Relaxed point defects in SnPbSr2Te4 (R-3m)

Each is one defect in a periodic cell, named by the atoms that it adds and removes. Nearby atoms may have rearranged, and its site needn't be the most stable one. Unless it was free, the lattice is the bulk crystal's, which may come from another functional.

One interstitial Pb atom (Pb8Sn7Sr14Te28, charge +1, atomic moments summing to 0.5 μB), relaxed in r2SCAN+rVV10:
57
Lattice="-11.5736 4.0092 0 -2.3147 12.0276 0 -2.3147 -1.3364 -15.232" pbc="T T T"
Sn -9.231 2.632 -15.185
Sn -4.727 2.753 -15.225
Sn -13.835 10.795 -15.175
Sn -4.668 10.579 -15.149
Pb -10.082 7.564 -14.674
Te -6.899 1.336 -13.422
Te -4.616 5.375 -13.433
Te -6.91 9.356 -13.43
Te -13.891 13.402 -13.411
Te -13.967 5.293 -13.29
Te -9.119 5.043 -13.244
Te -11.766 9.655 -13.228
Sr -11.561 4.008 -11.378
Sr -13.875 8.04 -11.392
Sr -9.218 8.026 -11.367
Sr -4.598 8.046 -11.429
Sr -6.98 11.977 -11.373
Sr -6.814 3.993 -11.321
Sr -11.565 12.173 -11.323
Te -11.537 6.694 -9.491
Te -6.879 6.724 -9.476
Te -13.878 10.724 -9.459
Te -9.274 10.693 -9.46
Te -4.619 10.695 -9.47
Te -4.548 2.642 -9.442
Te -9.209 2.75 -9.414
Pb -6.91 1.35 -7.587
Pb -2.266 1.331 -7.596
Pb -9.199 5.406 -7.603
Pb -4.584 5.37 -7.596
Pb -11.58 9.333 -7.607
Pb -6.935 9.392 -7.59
Pb -13.867 13.38 -7.619
Te -4.628 8.06 -5.771
Te -11.579 11.994 -5.769
Te -6.913 4.001 -5.743
Te -2.298 3.995 -5.713
Te -11.47 4.066 -5.748
Te -9.26 8.039 -5.72
Te -6.915 12.065 -5.743
Sr -2.372 6.717 -3.859
Sr -4.503 10.796 -3.875
Sr -11.528 14.614 -3.858
Sr -4.613 2.681 -3.784
Sr -11.533 6.714 -3.766
Sr -6.917 6.672 -3.843
Sr -9.244 10.724 -3.827
Te -6.784 9.436 -2.172
Te -9.114 5.143 -1.887
Te -11.669 9.556 -1.861
Te -2.281 1.4 -1.776
Te -4.601 5.36 -1.787
Te -2.304 9.379 -1.801
Te -9.211 13.356 -1.798
Sn -10.156 7.476 -0.4
Sn -4.398 7.965 -0.05
Sn -6.845 12.257 -0.069

One interstitial Sn atom (Pb7Sn8Sr14Te28, charge +4), relaxed in r2SCAN+rVV10:
57
Lattice="-11.5736 4.0092 0 -2.3147 12.0276 0 -2.3147 -1.3364 -15.232" pbc="T T T"
Sn -9.279 8.01 -14.476
Te -6.968 1.445 -13.438
Te -13.97 5.258 -13.438
Te -4.556 5.3 -13.439
Te -9.288 5.418 -13.374
Te -11.513 9.32 -13.367
Te -7.021 9.338 -13.414
Te -13.878 13.364 -13.442
Sr -11.623 3.997 -11.373
Sr -6.902 4.076 -11.355
Sr -13.866 7.937 -11.364
Sr -4.599 7.985 -11.408
Sr -11.551 12.085 -11.38
Sr -7.036 12.051 -11.364
Sr -9.26 8.023 -11.041
Te -9.249 2.722 -9.501
Te -4.633 2.681 -9.474
Te -13.851 10.663 -9.533
Te -4.685 10.675 -9.537
Te -11.616 6.627 -9.411
Te -6.866 6.685 -9.426
Te -9.281 10.76 -9.415
Pb -13.923 13.37 -7.651
Pb -2.359 1.294 -7.599
Pb -6.952 1.362 -7.585
Pb -9.226 5.348 -7.583
Pb -4.587 5.348 -7.596
Pb -11.593 9.349 -7.592
Pb -6.936 9.376 -7.565
Te -11.566 4.01 -5.764
Te -2.316 3.979 -5.763
Te -11.622 12.038 -5.766
Te -6.922 4.01 -5.73
Te -9.241 8.039 -5.704
Te -4.65 8.036 -5.712
Te -6.961 11.995 -5.687
Sr -9.263 2.673 -3.9
Sr -4.594 2.657 -3.867
Sr -11.576 6.702 -3.877
Sr -2.334 6.652 -3.885
Sr -6.945 6.619 -3.833
Sr -9.349 10.737 -3.844
Sr -4.554 10.725 -3.835
Te -6.951 9.37 -1.967
Te -2.274 1.372 -1.794
Te -9.337 5.296 -1.801
Te -4.585 5.299 -1.81
Te -2.214 9.293 -1.789
Te -11.612 9.36 -1.794
Te -9.257 13.471 -1.804
Sn -4.177 7.703 -0.149
Sn -9.748 7.753 -0.128
Sn -6.918 12.585 -0.134
Sn -7.014 4 -0.033
Sn -2.308 4.017 -0.009
Sn -11.533 12.1 -0.016
Sn -13.855 15.963 -0.025

One interstitial Sn atom (Pb7Sn8Sr14Te28, charge +2), relaxed in r2SCAN+rVV10:
57
Lattice="-11.5736 4.0092 0 -2.3147 12.0276 0 -2.3147 -1.3364 -15.232" pbc="T T T"
Sn -4.661 10.601 -15.158
Sn -13.815 10.723 -15.151
Sn -9.331 2.711 -15.146
Sn -9.341 7.989 -14.637
Te -6.942 1.361 -13.437
Te -13.918 5.299 -13.441
Te -4.635 5.327 -13.449
Te -13.896 13.35 -13.43
Te -9.278 5.154 -13.295
Te -11.733 9.487 -13.283
Te -6.839 9.45 -13.347
Sr -11.602 3.977 -11.367
Sr -6.923 4.019 -11.365
Sr -13.896 7.998 -11.383
Sr -4.613 8.021 -11.403
Sr -6.978 12.038 -11.356
Sr -11.58 12.079 -11.364
Sr -9.263 8.019 -11.279
Te -9.246 2.694 -9.46
Te -4.621 2.681 -9.466
Te -11.587 6.669 -9.465
Te -6.904 6.688 -9.473
Te -13.889 10.687 -9.475
Te -9.269 10.707 -9.455
Te -4.648 10.691 -9.466
Pb -6.947 1.341 -7.599
Pb -2.329 1.323 -7.601
Pb -9.238 5.361 -7.614
Pb -4.601 5.367 -7.601
Pb -11.587 9.342 -7.604
Pb -6.945 9.36 -7.584
Pb -13.899 13.359 -7.622
Te -11.527 4.032 -5.758
Te -6.949 3.983 -5.737
Te -2.318 3.998 -5.731
Te -9.275 8.016 -5.743
Te -4.614 8.018 -5.747
Te -11.611 12.045 -5.739
Te -6.952 12.035 -5.742
Sr -6.939 6.63 -3.868
Sr -9.312 10.721 -3.862
Sr -4.548 10.74 -3.879
Sr -9.257 2.671 -3.817
Sr -4.625 2.665 -3.835
Sr -11.569 6.691 -3.833
Sr -2.318 6.669 -3.83
Te -6.904 9.377 -2.239
Te -2.323 1.37 -1.794
Te -4.587 5.341 -1.788
Te -9.265 5.356 -1.798
Te -11.557 9.321 -1.779
Te -2.298 9.328 -1.796
Te -9.236 13.383 -1.793
Sn -9.642 7.767 -0.092
Sn -4.277 7.803 -0.136
Sn -6.94 12.458 -0.111
Sn -2.319 4.012 -0.024

One interstitial Sn atom (Pb7Sn8Sr14Te28, charge +3, atomic moments summing to 0.6 μB), relaxed in r2SCAN+rVV10:
57
Lattice="-11.5736 4.0092 0 -2.3147 12.0276 0 -2.3147 -1.3364 -15.232" pbc="T T T"
Sn -9.326 2.69 -15.21
Sn -4.645 10.598 -15.209
Sn -13.828 10.749 -15.204
Sn -9.371 7.975 -14.568
Te -6.953 1.399 -13.435
Te -13.938 5.283 -13.44
Te -4.597 5.317 -13.439
Te -6.95 9.375 -13.4
Te -13.887 13.359 -13.434
Te -9.266 5.272 -13.323
Te -11.636 9.428 -13.312
Sr -11.605 3.99 -11.367
Sr -6.906 4.044 -11.353
Sr -13.882 7.972 -11.369
Sr -4.612 8.01 -11.411
Sr -7.007 12.029 -11.367
Sr -11.566 12.088 -11.362
Sr -9.255 8.021 -11.159
Te -9.244 2.712 -9.473
Te -4.624 2.67 -9.47
Te -13.875 10.679 -9.5
Te -4.665 10.682 -9.503
Te -11.597 6.653 -9.438
Te -6.879 6.689 -9.449
Te -9.275 10.73 -9.43
Pb -6.948 1.348 -7.591
Pb -2.34 1.311 -7.603
Pb -9.227 5.36 -7.6
Pb -4.595 5.354 -7.599
Pb -11.591 9.343 -7.598
Pb -6.939 9.369 -7.575
Pb -13.909 13.366 -7.638
Te -11.538 4.028 -5.765
Te -11.619 12.039 -5.751
Te -6.934 3.993 -5.736
Te -2.317 3.99 -5.744
Te -9.257 8.029 -5.726
Te -4.63 8.024 -5.731
Te -6.951 12.019 -5.719
Sr -9.259 2.672 -3.86
Sr -6.944 6.623 -3.852
Sr -11.569 6.699 -3.854
Sr -2.327 6.662 -3.851
Sr -9.325 10.731 -3.855
Sr -4.538 10.738 -3.866
Sr -4.61 2.661 -3.847
Te -6.906 9.384 -2.129
Te -2.295 1.371 -1.794
Te -9.3 5.327 -1.793
Te -4.59 5.321 -1.797
Te -11.576 9.34 -1.782
Te -2.254 9.315 -1.792
Te -9.247 13.43 -1.796
Sn -9.703 7.75 -0.116
Sn -4.235 7.765 -0.132
Sn -6.923 12.511 -0.117
Sn -2.323 4.02 -0.015

One interstitial Sn atom (Pb7Sn8Sr14Te28, charge +1, atomic moments summing to 0.5 μB), relaxed in r2SCAN+rVV10:
57
Lattice="-11.5736 4.0092 0 -2.3147 12.0276 0 -2.3147 -1.3364 -15.232" pbc="T T T"
Sn -9.229 2.614 -15.191
Sn -13.858 10.804 -15.188
Sn -4.652 10.602 -15.15
Sn -10.035 7.59 -14.638
Te -6.889 1.328 -13.42
Te -4.624 5.373 -13.431
Te -6.869 9.387 -13.427
Te -13.89 13.397 -13.413
Te -9.146 5.037 -13.289
Te -13.941 5.312 -13.311
Te -11.785 9.634 -13.283
Sr -11.561 4.004 -11.38
Sr -13.878 8.045 -11.394
Sr -9.215 8.029 -11.407
Sr -4.596 8.044 -11.424
Sr -6.96 11.991 -11.373
Sr -6.836 3.996 -11.338
Sr -11.564 12.151 -11.341
Te -11.534 6.696 -9.501
Te -6.892 6.719 -9.482
Te -13.875 10.722 -9.457
Te -9.267 10.689 -9.474
Te -4.616 10.695 -9.464
Te -9.214 2.739 -9.423
Te -4.557 2.654 -9.447
Pb -6.912 1.345 -7.594
Pb -2.269 1.336 -7.596
Pb -9.211 5.396 -7.605
Pb -4.591 5.368 -7.598
Pb -11.575 9.332 -7.611
Pb -6.94 9.384 -7.595
Pb -13.868 13.382 -7.614
Te -4.631 8.059 -5.762
Te -11.58 11.999 -5.769
Te -6.919 3.996 -5.745
Te -2.295 3.999 -5.714
Te -11.491 4.058 -5.735
Te -9.26 8.031 -5.718
Te -6.92 12.059 -5.74
Sr -2.367 6.717 -3.851
Sr -4.533 10.784 -3.853
Sr -4.614 2.683 -3.784
Sr -11.533 6.71 -3.758
Sr -6.916 6.661 -3.842
Sr -9.254 10.72 -3.832
Sr -11.533 14.62 -3.847
Te -6.832 9.407 -2.116
Te -9.112 5.16 -1.873
Te -2.285 1.4 -1.776
Te -4.598 5.364 -1.783
Te -2.32 9.386 -1.802
Te -11.658 9.541 -1.85
Te -9.208 13.341 -1.799
Sn -10.059 7.535 -0.37
Sn -2.402 4.089 0.001
Sn -4.416 7.977 -0.03
Sn -6.841 12.241 -0.046

Te in place of one Sr atom (Pb7Sn7Sr13Te29, charge -2), relaxed in r2SCAN+rVV10:
56
Lattice="-11.5736 4.0092 0 -2.3147 12.0276 0 -2.3147 -1.3364 -15.232" pbc="T T T"
Sn -6.923 6.659 -15.185
Sn -13.641 10.424 -15.176
Sn -13.902 2.853 -15.14
Te -7.007 1.334 -13.46
Te -9.285 5.34 -13.442
Te -13.976 5.406 -13.351
Te -4.65 5.373 -13.394
Te -6.99 9.37 -13.446
Te -13.872 13.443 -13.411
Te -11.523 9.315 -13.348
Sr -6.967 4.005 -11.481
Sr -4.61 8.071 -11.501
Sr -7.009 12.006 -11.471
Sr -11.608 12.067 -11.452
Sr -11.611 4.061 -11.444
Sr -9.233 8.006 -11.428
Sr -13.946 8.054 -11.423
Te -4.686 2.611 -9.585
Te -6.886 6.715 -9.612
Te -9.297 2.711 -9.533
Te -11.598 6.746 -9.538
Te -13.908 10.73 -9.511
Te -9.327 10.704 -9.529
Te -4.657 10.722 -9.516
Pb -4.735 5.323 -7.671
Pb -9.293 5.378 -7.666
Pb -2.361 1.38 -7.614
Pb -11.613 9.386 -7.629
Pb -6.963 9.361 -7.633
Pb -9.189 13.339 -7.552
Pb -13.921 13.42 -7.608
Te -11.525 4.191 -5.981
Te -4.755 7.867 -6.008
Te -11.582 12.027 -5.754
Te -6.938 12.026 -5.769
Te -7.032 3.998 -5.701
Te -2.367 4.061 -5.727
Te -9.302 8.04 -5.744
Sr -4.655 2.65 -3.808
Sr -11.641 6.654 -3.829
Sr -6.926 6.748 -3.813
Sr -2.408 6.836 -3.792
Sr -9.225 10.707 -3.818
Sr -11.838 14.691 -3.784
Te -3.478 9.85 -3.476
Te -2.345 1.403 -1.768
Te -9.279 5.389 -1.847
Te -4.636 5.357 -1.835
Te -11.584 9.372 -1.846
Te -7.026 9.352 -1.76
Te -9.309 13.356 -1.833
Te -2.024 9.358 -1.186
Sn -9.179 8.065 -0.111
Sn -6.919 12.012 -0.107
Sn -2.364 3.906 -0.05
Sn -6.975 4.016 -0.002

Te in place of one Sr atom (Pb7Sn7Sr13Te29, charge -4), loosely relaxed in r2SCAN+rVV10:
56
Lattice="-11.5736 4.0092 0 -2.3147 12.0276 0 -2.3147 -1.3364 -15.232" pbc="T T T"
Sn -4.648 2.805 -15.057
Sn -13.821 10.498 -15.073
Te -6.99 9.353 -13.477
Te -7.005 1.344 -13.367
Te -9.226 5.282 -13.417
Te -13.981 5.401 -13.399
Te -13.799 13.327 -13.444
Te -11.391 9.214 -13.258
Te -4.661 5.554 -13.231
Sr -11.626 4.023 -11.567
Sr -4.647 -0.005 -11.514
Sr -13.912 8.027 -11.475
Sr -4.546 8.199 -11.499
Sr -11.565 11.979 -11.453
Sr -6.923 4.014 -11.437
Sr -9.139 7.941 -11.419
Te -9.292 2.685 -9.611
Te -11.58 6.704 -9.558
Te -6.726 6.769 -9.579
Te -4.644 2.632 -9.524
Te -13.878 10.682 -9.494
Te -9.233 10.651 -9.486
Te -4.64 10.749 -9.498
Pb -9.171 5.375 -7.806
Pb -6.875 1.318 -7.573
Pb -2.321 1.322 -7.611
Pb -11.576 9.339 -7.64
Pb -13.88 13.395 -7.634
Pb -4.663 5.414 -7.531
Pb -6.949 9.332 -7.521
Te -11.321 4.157 -6.201
Te -4.604 7.986 -5.769
Te -7 12.037 -5.775
Te -7.032 4.001 -5.729
Te -2.328 3.953 -5.714
Te -9.322 7.985 -5.731
Te -11.605 12.01 -5.737
Sr -4.735 2.647 -3.794
Sr -2.324 6.612 -3.781
Sr -6.946 6.735 -3.801
Sr -9.26 10.661 -3.77
Sr -11.975 14.689 -3.764
Sr -11.788 6.327 -3.729
Te -3.738 11.216 -3.373
Te -9.207 5.36 -1.851
Te -4.676 5.384 -1.843
Te -11.529 9.231 -1.827
Te -6.977 9.355 -1.781
Te -9.369 13.349 -1.849
Te -2.622 1.861 -1.492
Te -1.988 8.852 -1.511
Sn -2.791 11.785 -0.748
Sn -9.191 8.033 -0.096
Sn -7.019 3.966 -0.007
Sn -4.617 7.996 -0.038
Sn -7.023 12.03 -0.001

Te in place of one Sr atom (Pb7Sn7Sr13Te29, charge -1, atomic moments summing to 0.6 μB), relaxed in r2SCAN+rVV10:
56
Lattice="-11.5736 4.0092 0 -2.3147 12.0276 0 -2.3147 -1.3364 -15.232" pbc="T T T"
Sn -7.012 6.644 -15.159
Sn -13.701 10.505 -15.159
Sn -2.372 -1.166 -15.141
Te -6.996 1.34 -13.455
Te -9.312 5.332 -13.426
Te -13.955 5.39 -13.376
Te -4.652 5.383 -13.401
Te -11.559 9.337 -13.381
Te -7.005 9.372 -13.431
Te -13.892 13.405 -13.433
Sr -6.967 4.017 -11.478
Sr -4.63 8.062 -11.486
Sr -6.998 12.025 -11.465
Sr -11.606 12.067 -11.456
Sr -11.622 4.031 -11.446
Sr -9.258 8.009 -11.426
Sr -13.938 8.05 -11.436
Te -6.911 6.711 -9.562
Te -9.295 2.706 -9.524
Te -4.673 2.652 -9.547
Te -11.601 6.718 -9.523
Te -13.909 10.724 -9.502
Te -9.311 10.705 -9.521
Te -4.662 10.714 -9.498
Pb -4.694 5.312 -7.65
Pb -9.253 5.371 -7.668
Pb -2.376 1.366 -7.614
Pb -11.599 9.362 -7.626
Pb -6.99 9.392 -7.606
Pb -13.886 13.397 -7.649
Pb -9.188 13.324 -7.542
Te -11.533 4.171 -5.921
Te -4.746 7.898 -5.916
Te -11.563 12.016 -5.76
Te -6.931 12.03 -5.755
Te -6.997 4.002 -5.719
Te -2.362 4.061 -5.723
Te -9.3 8.029 -5.739
Sr -4.64 2.654 -3.789
Sr -11.633 6.679 -3.797
Sr -6.96 6.711 -3.786
Sr -2.356 6.812 -3.804
Sr -9.211 10.699 -3.805
Sr -11.716 14.68 -3.811
Te -3.476 9.987 -3.73
Te -2.33 1.381 -1.768
Te -9.298 5.358 -1.83
Te -4.627 5.376 -1.829
Te -6.969 9.342 -1.775
Te -11.573 9.393 -1.835
Te -9.3 13.362 -1.824
Te -2.17 9.328 -1.347
Sn -9.17 8.063 -0.115
Sn -6.91 12.018 -0.082
Sn -2.352 3.926 -0.049
Sn -6.978 3.996 -0.002

Te in place of one Sr atom (Pb7Sn7Sr13Te29, charge -3, atomic moments summing to 0.6 μB), relaxed in r2SCAN+rVV10:
56
Lattice="-11.5736 4.0092 0 -2.3147 12.0276 0 -2.3147 -1.3364 -15.232" pbc="T T T"
Sn -9.303 2.634 -15.227
Sn -4.613 2.811 -15.105
Sn -13.763 10.558 -15.12
Te -6.994 9.351 -13.491
Te -6.988 1.336 -13.405
Te -9.237 5.293 -13.431
Te -13.981 5.393 -13.41
Te -13.816 13.322 -13.449
Te -4.65 5.5 -13.314
Te -11.447 9.26 -13.316
Sr -11.622 4.014 -11.551
Sr -6.93 4.014 -11.455
Sr -13.918 8.017 -11.475
Sr -4.575 8.139 -11.501
Sr -11.566 12.003 -11.451
Sr -6.967 12.019 -11.506
Sr -9.179 7.961 -11.441
Te -9.285 2.694 -9.591
Te -11.583 6.701 -9.562
Te -6.796 6.746 -9.569
Te -4.655 2.64 -9.534
Te -13.889 10.677 -9.513
Te -9.242 10.655 -9.493
Te -4.646 10.72 -9.518
Pb -9.24 5.352 -7.747
Pb -2.34 1.318 -7.637
Pb -4.662 5.422 -7.553
Pb -11.58 9.342 -7.645
Pb -9.186 13.34 -7.572
Pb -13.888 13.383 -7.646
Pb -6.936 9.336 -7.541
Te -11.422 4.114 -6.113
Te -4.601 8.003 -5.763
Te -6.969 12.033 -5.76
Te -2.327 3.941 -5.737
Te -7.044 4.004 -5.732
Te -9.325 7.989 -5.729
Te -11.604 12.019 -5.742
Sr -4.738 2.672 -3.823
Sr -2.318 6.592 -3.811
Sr -6.94 6.732 -3.809
Sr -9.25 10.67 -3.787
Sr -11.897 14.706 -3.765
Sr -11.712 6.403 -3.741
Te -3.76 11.133 -3.033
Te -9.212 5.359 -1.836
Te -4.666 5.377 -1.839
Te -11.525 9.258 -1.829
Te -7.006 9.327 -1.776
Te -9.343 13.357 -1.848
Te -2.572 1.822 -1.588
Te -2.007 8.89 -1.585
Sn -2.667 11.886 -0.489
Sn -9.205 8.016 -0.103
Sn -4.649 7.986 -0.068
Sn -7.003 12.021 -0.021

Sr in place of one Te atom (Pb7Sn7Sr15Te27, charge +2), relaxed in r2SCAN+rVV10:
56
Lattice="-11.5736 4.0092 0 -2.3147 12.0276 0 -2.3147 -1.3364 -15.232" pbc="T T T"
Sn -9.277 2.672 -15.2
Sr -6.973 9.346 -15.118
Sn -13.456 2.965 -15.036
Sn -6.929 6.125 -15.009
Sn -9.762 10.954 -15.021
Te -7.009 1.368 -13.385
Te -9.272 5.281 -13.398
Te -4.619 5.259 -13.389
Te -13.813 5.409 -13.38
Te -11.672 9.396 -13.39
Te -13.841 13.371 -13.408
Sr -6.96 4.012 -11.357
Sr -9.242 8.039 -11.432
Sr -4.653 8.035 -11.435
Sr -6.933 11.996 -11.437
Sr -11.571 3.994 -11.35
Sr -13.891 8.019 -11.332
Sr -11.571 12.041 -11.34
Te -4.643 2.639 -9.498
Te -11.536 6.703 -9.484
Te -6.941 6.701 -9.508
Te -13.913 10.705 -9.481
Te -9.242 10.684 -9.488
Te -4.639 10.685 -9.486
Te -9.251 2.684 -9.445
Pb -2.332 1.346 -7.611
Pb -4.64 5.334 -7.594
Pb -9.23 5.361 -7.585
Pb -6.953 9.338 -7.605
Pb -11.569 9.359 -7.581
Pb -13.88 13.368 -7.599
Pb -9.273 13.356 -7.588
Te -11.58 4.04 -5.756
Te -4.615 8.001 -5.75
Te -6.967 12.007 -5.75
Te -6.94 4.004 -5.7
Te -2.337 4.011 -5.72
Te -9.253 8.013 -5.711
Te -11.58 12.04 -5.707
Sr -4.629 10.69 -3.886
Sr -4.624 2.61 -3.808
Sr -9.309 2.711 -3.811
Sr -11.586 6.693 -3.792
Sr -6.893 6.704 -3.8
Sr -2.308 6.696 -3.777
Sr -9.266 10.679 -3.789
Te -2.288 1.339 -1.819
Te -4.593 5.254 -1.763
Te -9.201 5.413 -1.772
Te -11.575 9.353 -1.763
Te -6.951 9.372 -1.845
Te -2.302 9.373 -1.817
Te -9.329 13.392 -1.773
Sn -2.233 3.881 -0.04
Sn -9.195 8.159 -0.048
Sn -11.723 12.03 -0.042

Sr in place of one Te atom (Pb7Sn7Sr15Te27, charge +4), relaxed in r2SCAN+rVV10:
56
Lattice="-11.5736 4.0092 0 -2.3147 12.0276 0 -2.3147 -1.3364 -15.232" pbc="T T T"
Sn -9.279 2.664 -15.125
Sn -13.396 2.973 -15.15
Sn -6.931 6.069 -15.134
Sn -9.762 11.008 -15.137
Te -6.958 1.337 -13.393
Te -9.263 5.343 -13.404
Te -4.652 5.314 -13.397
Te -13.857 5.353 -13.397
Te -11.593 9.391 -13.404
Te -13.896 13.365 -13.402
Sr -11.58 3.982 -11.353
Sr -6.978 4.033 -11.362
Sr -13.885 8.019 -11.361
Sr -4.624 0.179 -11.265
Sr -9.426 7.939 -11.263
Sr -4.465 7.927 -11.258
Sr -11.545 12.042 -11.347
Te -9.256 2.685 -9.464
Te -6.943 6.737 -9.546
Te -9.215 10.667 -9.522
Te -4.674 10.667 -9.53
Te -4.65 2.763 -9.436
Te -11.644 6.637 -9.418
Te -13.803 10.65 -9.414
Pb -2.388 1.337 -7.567
Pb -9.242 5.347 -7.586
Pb -6.952 9.334 -7.609
Pb -13.859 13.38 -7.593
Pb -9.295 13.377 -7.586
Pb -4.625 5.381 -7.549
Pb -11.529 9.323 -7.53
Te -11.578 4.053 -5.77
Te -6.945 4.002 -5.71
Te -2.338 4.007 -5.723
Te -9.239 7.99 -5.703
Te -4.601 8.018 -5.745
Te -11.585 12.038 -5.726
Te -7.008 12.007 -5.746
Sr -4.636 10.706 -3.955
Sr -9.317 2.707 -3.856
Sr -4.633 2.611 -3.842
Sr -11.582 6.7 -3.803
Sr -6.883 6.702 -3.835
Sr -2.303 6.681 -3.8
Sr -9.289 10.67 -3.806
Te -6.968 9.357 -1.864
Te -2.305 1.357 -1.822
Te -9.185 5.375 -1.757
Te -2.284 9.348 -1.831
Te -11.572 9.361 -1.751
Te -4.626 5.254 -1.746
Te -9.327 13.409 -1.749
Sr -4.645 10.667 -0.06
Sn -2.193 3.882 -0.02
Sn -9.197 8.198 -0.028
Sn -11.735 11.999 -0.023

Sr in place of one Te atom (Pb7Sn7Sr15Te27, charge -2), loosely relaxed in r2SCAN+rVV10:
56
Lattice="-11.5736 4.0092 0 -2.3147 12.0276 0 -2.3147 -1.3364 -15.232" pbc="T T T"
Sn -4.597 10.721 -14.456
Sn -6.93 6.884 -13.678
Sn -9.028 10.59 -13.638
Te -4.563 5.239 -13.485
Te -11.723 9.339 -13.459
Te -6.975 1.442 -13.45
Te -9.39 5.289 -13.445
Te -13.81 5.373 -13.364
Te -13.832 13.347 -13.354
Sr -4.692 8.015 -11.483
Sr -11.575 3.985 -11.387
Sr -6.958 4.138 -11.441
Sr -13.888 8.005 -11.404
Sr -9.194 8.048 -11.387
Sr -11.467 11.958 -11.431
Sr -6.964 11.998 -11.45
Te -9.23 2.671 -9.514
Te -4.668 2.668 -9.523
Te -11.543 6.696 -9.488
Te -13.886 10.707 -9.53
Te -4.663 10.676 -9.495
Te -6.904 6.713 -9.351
Te -9.249 10.677 -9.339
Pb -13.894 13.355 -7.676
Pb -2.336 1.376 -7.643
Pb -4.614 5.309 -7.607
Pb -9.21 5.36 -7.614
Pb -11.593 9.362 -7.578
Pb -9.305 13.344 -7.609
Pb -6.962 9.353 -7.549
Te -11.56 4.049 -5.843
Te -6.926 3.988 -5.771
Te -9.268 8.021 -5.763
Te -4.598 7.956 -5.793
Te -11.653 12.052 -5.772
Te -6.992 12.081 -5.784
Te -2.326 3.972 -5.725
Sr -4.615 10.69 -4.06
Sr -9.265 2.729 -3.802
Sr -6.898 6.617 -3.811
Sr -11.53 6.684 -3.808
Sr -2.353 6.662 -3.761
Sr -9.331 10.771 -3.833
Sr -4.654 2.646 -3.728
Te -7.079 9.308 -2.158
Te -2.258 1.369 -2.006
Te -2.272 9.359 -2.022
Te -9.208 5.401 -1.856
Te -11.581 9.371 -1.859
Te -9.32 13.391 -1.851
Te -4.608 5.299 -1.801
Sr -4.812 10.583 -0.497
Sn -2.392 3.921 -0.219
Sn -6.978 4.014 -0.203
Sn -9.147 8.047 -0.194
Sn -11.609 12.082 -0.193

Sr in place of one Te atom (Pb7Sn7Sr15Te27, charge -4), relaxed in r2SCAN+rVV10:
56
Lattice="-11.5736 4.0092 0 -2.3147 12.0276 0 -2.3147 -1.3364 -15.232" pbc="T T T"
Sn -9.267 2.622 -15.229
Sn -9.22 10.708 -15.185
Sn -16.19 14.686 -15.212
Te -6.916 1.243 -13.454
Te -9.453 5.377 -13.495
Te -4.425 5.551 -13.462
Te -13.918 5.251 -13.41
Te -6.916 9.24 -13.388
Te -11.595 9.363 -13.428
Te -13.944 13.393 -13.437
Sr -6.858 4.242 -11.919
Sr -13.913 7.905 -11.489
Sr -11.632 12.113 -11.455
Sr -9.337 7.949 -11.421
Sr -6.926 11.809 -11.367
Sr -11.674 3.941 -11.348
Sr -4.488 8.116 -11.138
Te -4.989 2.561 -10.037
Te -8.977 3.363 -9.894
Te -6.987 6.669 -9.578
Te -9.426 10.623 -9.584
Te -11.64 6.667 -9.449
Te -13.975 10.278 -9.415
Pb -13.27 13.264 -8.905
Pb -6.971 9.367 -8.307
Pb -2.892 1.861 -8.003
Pb -10.323 13.185 -7.889
Pb -4.374 4.587 -7.693
Pb -9.205 5.425 -7.499
Sr -4.152 10.746 -7.476
Pb -11.654 9.303 -7.386
Te -7.015 3.938 -5.69
Te -6.84 12.04 -5.744
Te -9.274 8.007 -5.611
Te -4.648 8.107 -5.641
Te -11.466 4.137 -5.454
Te -11.541 11.865 -5.394
Te -2.157 4.152 -5.318
Sr -4.602 2.664 -3.88
Sr -6.901 6.653 -3.865
Sr -9.086 10.673 -3.797
Sr -2.432 6.82 -3.691
Sr -4.625 10.738 -3.677
Sr -11.543 14.647 -3.746
Sr -11.492 6.733 -3.619
Te -4.654 5.298 -1.754
Te -11.543 9.469 -1.756
Te -9.128 13.374 -1.801
Te -2.319 1.412 -1.717
Te -9.201 5.305 -1.735
Te -6.916 9.283 -1.739
Te -2.317 9.399 -1.703
Sn -2.271 4.061 -0.004
Sn -9.311 8.047 0.001
Sn -4.647 8.052 -0.007
Sn -11.477 12.077 -0.004

Sr in place of one Te atom (Pb7Sn7Sr15Te27, charge +3, atomic moments summing to 0.2 μB), relaxed in r2SCAN+rVV10:
56
Lattice="-11.5736 4.0092 0 -2.3147 12.0276 0 -2.3147 -1.3364 -15.232" pbc="T T T"
Sr -6.968 9.333 -15.158
Sn -9.281 2.671 -15.146
Sn -13.413 2.979 -15.117
Sn -6.924 6.076 -15.102
Sn -9.769 10.994 -15.103
Te -6.99 1.353 -13.387
Te -9.261 5.311 -13.399
Te -4.638 5.281 -13.394
Te -13.832 5.38 -13.39
Te -11.628 9.399 -13.395
Te -13.867 13.374 -13.403
Sr -4.621 0.019 -11.372
Sr -9.285 8.016 -11.366
Sr -4.605 8.006 -11.366
Sr -11.57 3.993 -11.344
Sr -6.965 4.018 -11.348
Sr -13.886 8.02 -11.341
Sr -11.564 12.043 -11.333
Te -4.641 2.672 -9.479
Te -11.567 6.684 -9.464
Te -6.943 6.708 -9.505
Te -13.884 10.691 -9.461
Te -9.238 10.681 -9.486
Te -4.647 10.681 -9.49
Te -9.254 2.684 -9.447
Pb -2.349 1.344 -7.596
Pb -4.632 5.347 -7.581
Pb -9.243 5.355 -7.583
Pb -11.559 9.346 -7.565
Pb -6.953 9.337 -7.603
Pb -13.874 13.372 -7.595
Pb -9.28 13.367 -7.587
Te -11.582 4.043 -5.757
Te -6.944 4.004 -5.702
Te -2.337 4.009 -5.721
Te -9.254 8.003 -5.709
Te -4.613 8.003 -5.749
Te -11.58 12.04 -5.717
Te -6.979 12.011 -5.748
Sr -4.632 10.693 -3.916
Sr -4.624 2.611 -3.832
Sr -9.317 2.705 -3.837
Sr -11.591 6.697 -3.799
Sr -6.894 6.707 -3.824
Sr -2.302 6.69 -3.797
Sr -9.274 10.675 -3.804
Te -2.302 1.342 -1.808
Te -4.61 5.255 -1.761
Te -9.196 5.394 -1.766
Te -11.572 9.361 -1.756
Te -6.957 9.365 -1.846
Te -2.299 9.357 -1.814
Te -9.327 13.404 -1.761
Sn -2.205 3.878 -0.022
Sn -9.193 8.19 -0.029
Sn -11.734 12.01 -0.025
